Relaxed surfaces of BiTaO4 (Pnna)

Miller indices refer to the conventional cell with roughly a = 5.6 Å, b = 11.8 Å, c = 5.0 Å. A slab's termination, or an adsorbate's site, needn't be the most stable one. Unless it was free, the lattice is the bulk crystal's, which may come from another functional.

A (010) slab (4 Bi, 16 O and 4 Ta atoms), relaxed in r2SCAN:
24
Lattice="4.984 0 0 0 5.6596 0 0 0 26.702" pbc="T T F"
Bi 0.978 4.524 8.122
O 1.794 2.584 8.536
O 2.84 5.215 8.673
O 0.209 0.585 9.706
O 4.9 3.672 9.806
Ta 1.237 2.09 10.278
Ta 3.586 5.023 10.445
O 2.668 1.02 11.016
O 2.356 3.742 11.015
O 0.379 2.357 12.101
O 4.459 5.165 12.25
Bi 1.063 4.219 13.334
Bi 3.921 1.44 13.368
O 0.525 0.494 14.452
O 4.605 3.302 14.601
O 2.628 1.917 15.687
O 2.316 4.64 15.686
Ta 1.398 0.637 16.257
Ta 3.747 3.57 16.424
O 0.084 1.987 16.896
O 4.775 5.075 16.996
O 2.144 0.444 18.029
O 3.19 3.076 18.166
Bi 4.006 1.135 18.58

A (010) slab (4 Bi, 16 O and 4 Ta atoms), relaxed in r2SCAN with the first 10 atoms held:
24
Lattice="4.984 0 0 0 5.6596 0 0 0 25.5435" pbc="T T F"
O 4.955 0.812 10.916
O 0.029 3.642 10.916
Ta 1.246 2.059 11.554
Ta 3.738 4.889 11.554
O 2.521 0.812 12.193
O 2.463 3.642 12.193
O 0.437 2.35 13.351
O 4.547 5.18 13.351
Bi 3.883 1.415 14.505
Bi 1.101 4.245 14.505
O 1.891 0.588 7.53
O 3.093 3.418 7.53
Bi 3.491 1.562 8.405
Bi 1.493 4.392 8.405
O 2.138 2.276 9.923
O 2.846 5.106 9.923
O 0.567 0.634 15.812
O 4.417 3.463 15.812
O 2.5 2.109 17.467
O 2.484 4.939 17.467
Ta 1.122 0.702 17.584
Ta 3.862 3.532 17.584
O 4.981 2.101 18.322
O 0.003 4.93 18.322

A (101) slab (12 Bi, 48 O and 12 Ta atoms), relaxed in r2SCAN:
72
Lattice="7.5413 0 0 0 11.802 0 0 0 25.9032" pbc="T T F"
Bi 2.582 0.189 7.554
Bi 6.353 5.712 7.554
O 4.657 7.094 7.697
O 0.886 10.609 7.697
O 4.379 2.061 8.009
O 0.608 3.84 8.009
O 2.25 8.385 8.434
O 6.02 9.318 8.434
Ta 4.199 8.581 8.725
Ta 0.429 9.122 8.725
O 7.336 7.001 8.938
O 3.565 10.702 8.938
O 1.741 1.192 9.132
O 5.511 4.709 9.132
Ta 4.758 2.879 9.561
Ta 0.987 3.022 9.561
O 6.742 2.331 9.884
O 2.971 3.57 9.884
O 4.357 7.995 10.429
O 0.587 9.708 10.429
O 4.517 1.202 10.63
O 0.746 4.699 10.63
Bi 6.733 6.162 10.899
Bi 2.963 11.541 10.899
Bi 6.474 0.226 11.143
Bi 2.704 5.675 11.143
O 1.055 7.126 11.542
O 4.826 10.577 11.542
O 1.358 2.211 11.691
O 5.129 3.69 11.691
O 6.398 8.268 12.245
O 2.628 9.435 12.245
Ta 0.811 8.839 12.555
Ta 4.581 8.864 12.555
O 3.838 7.07 12.901
O 0.068 10.633 12.901
O 6.087 1.169 13.002
O 2.316 4.732 13.002
Ta 1.573 2.938 13.348
Ta 5.344 2.963 13.348
O 3.527 2.367 13.658
O 7.298 3.534 13.658
O 1.026 8.112 14.213
O 4.797 9.591 14.213
O 1.329 1.225 14.361
O 5.099 4.676 14.361
Bi 3.451 6.127 14.76
Bi 7.222 11.576 14.76
Bi 3.192 0.261 15.005
Bi 6.963 5.64 15.005
O 5.408 7.103 15.273
O 1.638 10.6 15.273
O 5.568 2.094 15.475
O 1.797 3.807 15.475
O 3.184 8.232 16.019
O 6.954 9.471 16.019
Ta 5.167 8.78 16.342
Ta 1.397 8.923 16.342
O 0.643 7.093 16.771
O 4.414 10.61 16.771
O 2.59 1.1 16.965
O 6.36 4.801 16.965
Ta 5.726 2.68 17.178
Ta 1.955 3.221 17.178
O 0.134 2.484 17.469
O 3.905 3.417 17.469
O 5.547 7.962 17.894
O 1.776 9.741 17.894
O 5.269 1.193 18.206
O 1.498 4.708 18.206
Bi 7.343 6.09 18.35
Bi 3.573 11.613 18.35

A (001) slab (12 Bi, 48 O and 12 Ta atoms), relaxed in r2SCAN:
72
Lattice="5.6596 0 0 0 11.802 0 0 0 29.9103" pbc="T T F"
O 3.393 9.301 7.342
O 0.527 3.684 7.498
Bi 1.531 1.845 7.685
O 5.059 1.407 7.874
O 3.106 3.621 7.861
Bi 1.492 5.426 8.627
Ta 4.626 3.03 8.727
Ta 3.552 8.885 9.027
O 3.495 6.988 9.278
O 5.291 4.709 9.6
O 1.131 2.289 9.744
O 5.053 9.652 9.846
O 2.104 9.59 10.018
O 3.833 2.265 10.268
O 0.518 7.121 10.329
O 2.42 4.717 10.386
Bi 4.34 6.002 10.983
Ta 0.746 8.836 11.192
Bi 4.255 0.04 11.344
Ta 2.121 2.955 11.3
O 2.321 1.164 12.086
O 0.451 10.636 12.066
O 4.779 8.272 12.315
O 0.721 3.558 12.401
O 3.553 3.642 12.54
O 1.99 8.199 12.49
O 5.15 1.166 12.931
O 3.292 10.658 12.914
Bi 1.4 11.755 13.576
Ta 4.885 2.952 13.73
Ta 3.572 8.869 13.685
Bi 1.435 5.906 13.861
O 5.182 4.746 14.533
O 3.32 7.041 14.478
O 0.806 2.378 14.947
O 2.016 9.483 14.893
O 3.644 2.319 15.017
O 4.854 9.424 14.963
O 2.34 4.761 15.432
O 0.478 7.056 15.377
Bi 4.224 5.896 16.05
Ta 2.088 2.933 16.225
Ta 0.775 8.85 16.18
Bi 4.259 0.047 16.334
O 2.368 1.144 16.997
O 0.51 10.636 16.98
O 3.669 3.603 17.421
O 2.106 8.16 17.371
O 4.939 8.244 17.509
O 0.88 3.53 17.595
O 5.209 1.166 17.844
O 3.339 10.638 17.825
Ta 3.539 8.847 18.61
Bi 1.405 11.762 18.566
Ta 4.913 2.966 18.718
Bi 1.32 5.8 18.928
O 3.239 7.085 19.524
O 5.142 4.681 19.582
O 1.826 9.537 19.642
O 3.555 2.212 19.892
O 0.606 2.15 20.064
O 4.529 9.513 20.166
O 0.368 7.093 20.31
O 2.165 4.814 20.633
Ta 2.108 2.917 20.883
Ta 1.033 8.772 21.183
Bi 4.168 6.376 21.283
O 2.553 8.181 22.05
O 0.601 10.395 22.036
Bi 4.129 9.957 22.225
O 5.132 8.118 22.413
O 2.266 2.501 22.568

A (111) slab (12 Bi, 48 O and 12 Ta atoms), relaxed in r2SCAN with the first 30 atoms held:
72
Lattice="7.5413 0 0 3.2939 12.3805 0 0 0 26.7837" pbc="T T F"
O 6.543 9.589 11.251
O 1.106 2.136 11.401
Bi 2.458 4.528 11.505
Bi 6.037 4.462 11.713
O 7.389 6.855 11.817
O 5.246 11.782 11.968
O 3.619 8.072 12.202
O 4.319 5.4 12.572
O 6.962 0.34 12.84
Ta 1.199 0.989 12.906
Ta 4.97 0.989 12.906
O 5.722 2.827 13.053
O 7.946 11.415 13.126
O 3.191 1.557 13.226
Bi 6.229 10.153 13.288
Bi 9.807 10.088 13.496
O 2.01 6.303 13.558
O 7.02 5.033 13.73
O 8.09 8.826 13.658
Ta 4.002 6.871 13.877
Ta 7.773 6.871 13.877
O 5.781 7.52 13.944
O 0.882 2.46 14.211
O 4.876 12.169 14.581
O 3.249 8.459 14.816
O 5.353 1.006 14.967
Bi 6.706 3.398 15.071
Bi 2.743 3.332 15.279
O 4.095 5.725 15.382
O 9.493 10.652 15.533
O 0.94 2.761 7.61
Bi 1.99 4.598 7.834
O 3.817 3.48 7.969
O 5.076 0.64 8.322
O 7.508 6.461 8.993
Ta 4.345 2.189 9.218
O 0.25 0.213 9.44
O 2.631 1.429 9.415
Ta 0.652 2.143 9.383
O 6.386 2.64 9.595
O 1.372 4.03 9.722
O 5.232 7.887 9.743
Bi 9.202 11.673 9.7
O 9.019 8.532 10.034
Bi 5.383 11.087 9.977
O 2.97 6.169 10.135
O 3.6 10.006 10.081
Ta 7.236 7.739 10.198
Ta 3.421 8.015 10.377
O 4.156 3.459 10.77
O 4.945 0.789 10.998
O 7.798 7.071 15.786
O 8.586 4.402 16.014
Ta 5.074 12.226 16.407
Ta 5.506 0.121 16.586
O 2.231 1.691 16.649
O 4.895 10.235 16.703
O 7.017 11.709 16.75
Bi 3.112 9.154 16.807
O 10.804 12.354 17.041
O 3.829 3.83 17.062
Bi 6.835 8.568 17.083
O 6.357 5.22 17.189
O 4.951 7.648 17.343
Ta 4.549 5.717 17.4
O 2.57 6.431 17.368
Ta 8.398 5.671 17.566
O 5.234 1.399 17.79
O 7.666 7.22 18.461
O 1.384 4.381 18.815
Bi 3.211 3.262 18.949
O 4.261 5.099 19.174
